Relaxed surfaces of ZrHf3N (Pmn21)

Miller indices refer to the conventional cell with roughly a = 6.5 Å, b = 5.6 Å, c = 5.2 Å. A slab's termination, or an adsorbate's site, needn't be the most stable one. Unless it was free, the lattice is the bulk crystal's, which may come from another functional.

A (211) slab (60 Hf, 20 N and 20 Zr atoms), relaxed in r2SCAN with the first 30 atoms held:
100
Lattice="9.9894 0 0 1.0866 15.2527 0 0 0 27.2793" pbc="T T F"
Hf 5.167 2.369 11.442
Hf 0.442 6.183 11.439
Hf 5.711 9.996 11.442
Hf 0.985 13.809 11.439
N 6.398 0.789 12.412
N 6.941 8.416 12.412
Zr 0.201 1.028 13.439
Hf 2.882 3.019 13.401
Hf 8.151 6.832 13.404
Zr 0.745 8.655 13.439
Hf 3.426 10.646 13.401
Hf 8.695 14.459 13.404
Hf 5.438 4.848 13.463
Hf 5.982 12.474 13.463
N 10.324 6.419 13.65
N 10.867 14.045 13.65
Zr 4.669 0.375 13.844
Hf 9.932 4.227 13.848
Zr 5.212 8.002 13.844
Hf 10.475 11.853 13.848
Hf 7.233 2.222 13.895
Hf 2.513 6.035 13.898
Hf 7.777 9.848 13.895
Hf 3.056 13.661 13.898
N 3.744 4.455 14.868
N 4.287 12.081 14.868
Hf 4.954 2.872 15.859
Hf 10.218 6.685 15.856
Hf 5.497 10.498 15.859
Hf 10.761 14.311 15.856
Zr 6.049 1.255 8.618
Hf 8.642 3.301 8.643
Hf 1.22 5.201 8.621
N 6.13 6.686 8.626
Zr 6.535 8.897 8.581
N 6.78 14.265 8.59
Hf 4.641 14.583 8.565
N 2.345 0.907 8.744
Hf 3.982 7.065 8.659
Hf 9.232 10.877 8.656
Hf 1.779 12.73 8.674
Zr 0.335 0.677 8.988
Hf 3.174 2.731 9.008
Hf 5.862 4.538 8.988
Hf 8.314 6.319 9.047
Zr 1.044 8.237 9.03
Hf 3.703 10.173 9.041
Hf 6.45 12.106 9.012
Hf 8.881 13.89 9.043
N 9.557 4.749 9.976
N 10.134 12.338 9.996
Zr 3.943 12.62 10.94
Hf 8.033 1.185 10.979
Hf 0.777 3.194 10.978
Zr 3.389 5.042 10.971
Hf 6.066 6.964 10.983
Hf 8.603 8.799 10.955
Hf 1.364 10.763 10.977
Hf 6.616 14.566 10.981
Hf 2.601 0.552 11.249
N 2.961 2.746 11.156
N 3.533 10.363 11.198
Zr 7.852 4.353 11.426
Hf 3.153 8.172 11.384
Zr 8.418 11.951 11.416
Hf 2.241 0.888 15.91
Zr 7.52 4.709 15.894
Hf 2.803 8.491 15.897
Zr 8.073 12.327 16.022
N 7.12 2.468 16.102
N 7.692 10.084 16.142
Hf 9.3 2.089 16.324
Zr 2.045 4.036 16.332
Hf 4.585 5.912 16.318
Hf 7.275 7.839 16.331
Hf 9.881 9.658 16.331
Zr 2.609 11.646 16.306
Hf 5.117 13.555 16.322
Hf 6.725 0.26 16.366
N 0.544 0.519 17.296
N 1.116 8.106 17.315
Hf 9.628 4.604 18.223
Zr 4.2 0.76 18.311
Hf 7.002 2.733 18.258
Hf 2.333 6.528 18.256
Zr 4.789 8.331 18.339
Hf 7.502 10.155 18.293
Hf 10.325 12.181 18.276
Hf 2.849 14.204 18.264
Hf 6.671 5.774 18.633
Hf 4.612 11.599 18.645
N 8.357 11.963 18.627
Zr 8.858 0.126 18.65
Hf 1.42 1.972 18.663
Hf 4.13 3.967 18.676
N 4.501 6.097 18.681
Zr 9.416 7.634 18.706
Hf 2.003 9.547 18.67
Hf 7.094 13.508 18.729
N 4.943 13.756 18.719

A (021) slab (30 Hf, 10 N and 10 Zr atoms), relaxed in r2SCAN with the first 20 atoms held:
50
Lattice="6.4289 0 0 0 11.7474 0 0 0 26.3798" pbc="T T F"
Zr 0 0.463 10.991
Hf 3.214 0.502 10.986
Hf 1.605 6.303 11.09
Hf 4.824 6.303 11.09
N 0 4.766 11.195
Hf 1.609 3.233 11.331
Hf 4.82 3.233 11.331
Zr 3.214 9.043 11.413
Hf 0 9.059 11.448
N 3.214 7.011 12.455
Zr 0 4.978 13.468
Hf 3.214 5.016 13.463
Hf 1.605 10.817 13.567
Hf 4.824 10.817 13.567
N 0 9.28 13.673
Hf 1.609 7.748 13.808
Hf 4.82 7.748 13.808
Hf 0 1.826 13.925
Zr 3.214 1.809 13.89
N 3.214 11.525 14.932
N 3.214 9.494 8.227
Hf 3.214 7.552 8.513
N 0 0.316 8.561
Hf 1.609 1.774 8.676
Hf 4.82 1.774 8.676
Zr 0 7.666 8.737
Hf 1.543 10.475 8.919
Hf 4.886 10.475 8.919
Hf 0 4.527 9.014
Zr 3.214 4.451 8.97
N 3.214 2.48 9.985
Zr 0 9.486 15.933
Hf 1.605 3.583 16.036
Hf 4.824 3.583 16.036
Hf 3.214 9.551 15.982
N 0 2.05 16.135
Hf 1.604 0.496 16.317
Hf 4.825 0.496 16.317
Hf 0 6.327 16.357
Zr 3.214 6.334 16.374
N 3.214 4.306 17.408
Zr 0 2.283 18.373
Hf 3.214 2.323 18.36
Hf 1.548 8.132 18.37
Hf 4.881 8.132 18.37
Hf 1.605 5.055 18.676
Hf 4.823 5.055 18.676
N 0 6.569 18.74
Hf 0 10.795 18.694
Zr 3.214 10.821 18.808

A (010) slab (18 Hf, 6 N and 6 Zr atoms), relaxed in r2SCAN:
30
Lattice="5.1492 0 0 0 6.4289 0 0 0 30.0613" pbc="T T F"
Hf 2.657 0 7.614
Zr 2.519 3.214 7.562
Hf 0.026 1.611 8.573
Hf 0.026 4.818 8.573
N 3.873 0 9.358
N 1.31 3.214 9.39
Hf 2.603 1.614 10.235
Hf 2.603 4.815 10.235
Hf 0.04 3.214 11.241
Zr 0.008 0 11.257
Hf 2.621 0 13.176
Zr 2.587 3.214 13.154
Hf 0.03 1.606 14.188
Hf 0.03 4.823 14.188
N 3.883 0 15.018
N 1.308 3.214 15.043
Hf 2.604 1.609 15.874
Hf 2.604 4.82 15.874
Zr 0.012 0 16.908
Hf 0.046 3.214 16.885
Hf 2.614 0 18.82
Zr 2.582 3.214 18.804
Hf 0.028 1.6 19.827
Hf 0.028 4.829 19.827
N 3.884 0 20.672
N 1.298 3.214 20.704
Hf 2.601 1.603 21.489
Hf 2.601 4.826 21.489
Hf 0.083 3.214 22.448
Zr 5.094 0 22.499

A (001) slab (18 Hf, 6 N and 6 Zr atoms), relaxed in r2SCAN with the first 10 atoms held:
30
Lattice="5.6517 0 0 0 6.4289 0 0 0 29.1683" pbc="T T F"
Zr 0.947 3.214 12.649
Hf 0.97 0 12.68
Hf 3.67 1.609 12.666
Hf 3.67 4.82 12.666
N 2.814 0 13.944
Zr 4.705 0 15.224
Hf 1.982 1.605 15.241
Hf 1.982 4.824 15.241
Hf 4.682 3.214 15.255
N 2.838 3.214 16.519
Hf 0.997 0 7.601
Hf 3.708 1.587 7.558
Zr 0.861 3.214 7.614
Hf 3.708 4.842 7.558
N 2.819 0 8.793
Zr 4.71 0 10.018
Hf 4.662 3.214 10.043
Hf 1.984 1.618 10.056
Hf 1.984 4.811 10.056
N 2.836 3.214 11.362
Hf 3.664 1.622 17.83
Zr 0.959 3.214 17.833
Hf 3.664 4.807 17.83
Hf 0.975 0 17.883
N 2.812 0 19.074
Zr 4.676 0 20.281
Hf 2.008 1.604 20.435
Hf 4.679 3.214 20.397
Hf 2.008 4.825 20.435
N 2.883 3.214 21.313

A (211) slab (30 Hf, 10 N and 10 Zr atoms), relaxed in r2SCAN with the first 20 atoms held:
50
Lattice="7.6457 0 0 -0.7099 9.9641 0 0 0 26.2905" pbc="T T F"
N 2.226 9.234 11.423
Hf 4.429 0.589 12.415
Zr 2.428 3.036 12.45
Hf 0.251 5.569 12.412
Hf 5.892 7.988 12.475
N 4.687 2.785 12.661
Hf 1.447 0.001 12.906
Hf 6.902 2.55 12.86
Hf 4.915 4.986 12.909
Zr 2.762 7.538 12.855
N 6.404 6.326 13.879
Zr 6.606 0.128 14.906
Hf 4.429 2.661 14.868
Hf 2.424 5.08 14.93
Hf 0.251 7.645 14.871
N 0.509 9.841 15.117
Zr 6.94 4.63 15.311
Hf 2.724 9.606 15.315
Hf 1.447 2.078 15.365
Hf 4.915 7.057 15.362
Hf 5.867 3.775 7.649
N 4.006 8.552 7.636
Zr 1.76 8.795 7.602
Hf 0.288 1.345 7.665
Hf 3.762 6.386 7.669
Zr 2.817 3.357 8.034
Hf 6.17 8.416 8.006
Hf 4.946 0.791 8.051
Hf 0.699 5.847 8.059
N 6.417 2.15 8.989
Hf 2.432 0.904 9.967
Hf 0.261 3.485 9.97
Zr 5.876 5.92 9.96
Hf 3.739 8.467 9.994
N 0.517 5.689 10.206
Zr 6.936 0.47 10.425
Hf 4.908 2.912 10.446
Hf 2.734 5.462 10.394
Hf 0.743 7.9 10.444
N 2.927 3.424 16.316
Hf 6.605 2.311 17.301
Hf 4.416 4.741 17.273
Zr 2.42 7.04 17.33
Hf 0.402 9.641 17.313
Zr 3.453 1.777 17.668
Hf 1.429 4.199 17.69
Hf 6.869 6.661 17.663
N 4.699 6.877 17.736
Hf 4.754 9.044 17.721
N 6.944 0.405 17.867

A (021) slab (30 Hf, 10 N and 10 Zr atoms), relaxed in r2SCAN with the first 20 atoms held:
50
Lattice="6.4289 0 0 0 11.7474 0 0 0 26.3779" pbc="T T F"
N 3.214 7.011 11.446
Zr 0 4.978 12.46
Hf 3.214 5.016 12.455
Hf 1.605 10.817 12.558
Hf 4.824 10.817 12.558
N 0 9.28 12.664
Hf 1.609 7.748 12.799
Hf 4.82 7.748 12.799
Hf 0 1.826 12.916
Zr 3.214 1.809 12.881
N 3.214 11.525 13.923
Zr 0 9.492 14.937
Hf 3.214 9.53 14.932
Hf 1.605 3.584 15.035
Hf 4.824 3.584 15.035
N 0 2.046 15.141
Hf 1.609 0.514 15.277
Hf 4.82 0.514 15.277
Hf 0 6.34 15.394
Zr 3.214 6.324 15.359
N 0 0.251 7.613
Zr 0 7.778 7.626
Hf 3.214 7.759 7.611
Hf 1.608 1.76 7.685
Hf 4.821 1.76 7.685
Zr 3.214 4.49 7.946
Hf 0 4.528 8.034
Hf 1.542 10.439 8.001
Hf 4.887 10.439 8.001
N 3.214 2.489 8.968
Zr 0 0.489 10.029
Hf 3.214 0.495 9.979
Hf 1.609 6.327 10.048
Hf 4.82 6.327 10.048
N 0 4.764 10.194
Hf 1.616 3.24 10.327
Hf 4.813 3.24 10.327
Zr 3.214 9.028 10.365
Hf 0 9.058 10.443
N 3.214 4.312 16.395
Hf 3.214 2.359 17.335
Zr 0 2.267 17.388
Hf 1.549 8.1 17.453
Hf 4.88 8.1 17.453
Hf 0 10.896 17.597
Hf 1.607 5.042 17.682
Hf 4.822 5.042 17.682
N 0 6.499 17.789
Zr 3.214 11.002 17.957
N 3.214 9.037 18.199

A (212) slab (36 Hf, 12 N and 12 Zr atoms), relaxed in r2SCAN with the first 20 atoms held:
60
Lattice="8.2368 0 0 -3.219 11.9967 0 0 0 25.132" pbc="T T F"
Zr 5.012 2.241 11.287
Hf 6.254 5.147 11.333
Hf -0.735 8.269 11.302
Hf 0.529 11.147 11.335
N -1.525 10.337 11.614
N 2.593 10.359 11.606
Zr 0.894 0.457 11.921
Hf 2.136 3.557 11.898
Hf 4.648 9.556 11.901
Hf 3.383 6.441 11.952
Hf -0.735 2.944 13.195
Hf 0.529 5.821 13.228
Zr 1.793 8.913 13.18
Hf 3.035 11.819 13.226
N 2.593 5.034 13.499
N 6.711 5.012 13.507
Hf 3.383 1.116 13.845
Hf 4.648 4.231 13.794
Zr 5.912 7.128 13.815
Hf -1.083 10.228 13.792
Hf 3.81 9.68 7.641
Zr 0.069 0.87 7.684
Hf 1.319 3.756 7.714
Hf 2.41 7 7.715
N 1.613 8.974 7.7
N 5.765 9.017 7.973
Hf -0.488 8.271 8.086
Hf 5.446 2.126 8.219
Zr 0.9 11.017 8.162
Hf 6.671 5.014 8.251
Hf 2.543 1.567 9.386
Hf 3.766 4.464 9.431
Zr 4.996 7.514 9.419
Hf -1.961 10.543 9.435
N 5.841 3.647 9.686
N 1.717 3.645 9.774
Hf -0.329 2.823 10.039
Zr 0.874 5.772 9.962
Hf 2.136 8.887 10.029
Hf 3.348 11.722 9.961
Hf 0.491 0.544 15.083
Hf 3.035 6.496 15.103
Zr 1.844 3.632 15.162
Hf 4.295 9.618 15.152
N 3.465 11.701 15.345
N -0.654 11.733 15.422
Zr 5.843 1.819 15.744
Hf -1.091 4.857 15.692
Hf 0.212 7.848 15.709
Hf 1.411 10.899 15.692
Hf 2.947 1.226 16.916
Hf 4.28 4.378 16.923
Zr -1.506 10.331 16.903
Hf 5.676 7.104 17.049
N -0.552 6.421 17.138
Hf 0.098 2.502 17.387
N 3.594 6.342 17.416
Hf 3.848 11.621 17.407
Hf 1.386 5.69 17.493
Zr 2.779 8.391 17.45

A (121) slab (30 Hf, 10 N and 10 Zr atoms), relaxed in r2SCAN with the first 16 atoms held:
50
Lattice="8.2368 0 0 1.7988 9.8261 0 0 0 26.16" pbc="T T F"
Hf 1.237 2.949 11.243
Hf 2.849 0.336 11.47
Hf 7.502 8.766 11.725
Zr 9.131 5.999 12.123
Hf 3.748 4.594 12.4
Hf 5.355 1.977 12.624
Zr 8.231 0.55 12.886
N 1.694 4.095 13.096
N 5.812 4.109 13.076
Hf 3.383 7.65 13.312
Hf 6.254 6.236 13.555
Hf 7.867 3.623 13.781
Hf 2.484 2.227 14.037
Zr 5.912 9.287 14.435
Hf 8.766 7.882 14.712
Hf 2.136 5.265 14.936
Zr 9.233 9.343 7.7
Hf 3.704 7.864 7.951
Hf 5.368 5.303 8.234
N 1.636 7.395 8.426
N 5.781 7.367 8.399
Zr 8.099 3.75 8.476
Hf 1.561 1.013 8.77
Hf 6.321 9.404 8.96
Hf 7.868 6.84 9.099
Hf 2.44 5.547 9.355
Zr 4.081 2.698 9.816
Hf 6.99 1.359 10.127
Hf 2.109 8.518 10.394
Zr 4.931 7.089 10.639
N 4.922 0.82 10.737
N 0.801 0.811 10.808
Hf 6.581 4.391 10.997
Zr 5.04 3.795 15.184
N 2.581 7.407 15.344
N 6.701 7.367 15.459
Hf 6.696 1.105 15.564
Hf 3.061 9.525 15.79
Hf 4.617 6.857 16.044
Hf 7.521 5.525 16.329
Zr 0.937 2.7 16.838
Hf 3.766 1.378 17.085
Hf 7.1 8.644 17.216
Zr 1.811 7.176 17.442
Hf 3.575 4.475 17.674
N 1.774 0.781 17.778
N 5.854 0.861 17.767
Hf 6.279 2.932 17.967
Hf 7.925 0.363 18.24
Hf 4.183 8.696 18.439
